Relaxed crystal structures

RuIr2Si2 (P-3m1), relaxed in r2SCAN:
{"group": "P-3m1", "cell": {"a": 3.974, "c": 5.115}, "sites": [["Ru", "1a", 0, 0, 0], ["Ir", "2d", "1/3", "2/3", 0.3271], ["Si", "2d", "1/3", "2/3", 0.8023]]}

RuIr2Si2 (P-6m2), relaxed in r2SCAN:
{"group": "P-6m2", "cell": {"a": 4.009, "c": 5.307}, "sites": [["Ir", "2g", 0, 0, 0.2597], ["Si", "1c", "1/3", "2/3", 0], ["Si", "1f", "2/3", "1/3", 0.5], ["Ru", "1e", "2/3", "1/3", 0]]}

Ru4Ir3 (R-3m), relaxed in r2SCAN:
{"group": "R-3m", "cell": {"a": 2.71, "c": 45.543}, "sites": [["Ir", "3a", 0, 0, 0], ["Ir", "6c", 0, 0, 0.0957], ["Ru", "6c", 0, 0, 0.1896], ["Ru", "6c", 0, 0, 0.2852]]}

Ru2Ir5 (R-3m), relaxed in r2SCAN:
{"group": "R-3m", "cell": {"a": 2.722, "c": 45.931}, "sites": [["Ir", "3a", 0, 0, 0], ["Ir", "6c", 0, 0, 0.0942], ["Ir", "6c", 0, 0, 0.1906], ["Ru", "6c", 0, 0, 0.2856]]}
